Relaxed crystal structures

SrSi(PO4)2 (P-3), relaxed in r2SCAN:
{"group": "P-3", "cell": {"a": 4.677, "c": 7.2}, "sites": [["Si", "1a", 0, 0, 0], ["Sr", "1b", 0, 0, 0.5], ["P", "2d", "2/3", "1/3", 0.2146], ["O", "2d", "2/3", "1/3", 0.4243], ["O", "6g", 0.3268, 0.0585, 0.1469]]}

MgSi(PO4)2 (C2/m), relaxed in r2SCAN:
{"group": "C2/m", "cell": {"a": 7.548, "b": 5.045, "c": 6.284, "beta": 88.86}, "sites": [["Si", "2a", 0, 0, 0], ["Mg", "2c", 0, 0, 0.5], ["P", "4i", 0.3487, 0, 0.229], ["O", "4i", 0.2237, 0, 0.041], ["O", "4i", 0.2591, 0, 0.4416], ["O", "8j", 0.4693, 0.2527, 0.2083]]}

CdSi(PO4)2 (C2/m), relaxed in r2SCAN:
{"group": "C2/m", "cell": {"a": 7.654, "b": 5.032, "c": 6.767, "beta": 89.8}, "sites": [["Si", "2a", 0, 0, 0], ["Cd", "2c", 0, 0, 0.5], ["P", "4i", 0.3522, 0, 0.2146], ["O", "4i", 0.2199, 0, 0.0473], ["O", "4i", 0.2797, 0, 0.4209], ["O", "8j", 0.4695, 0.2519, 0.1896]]}
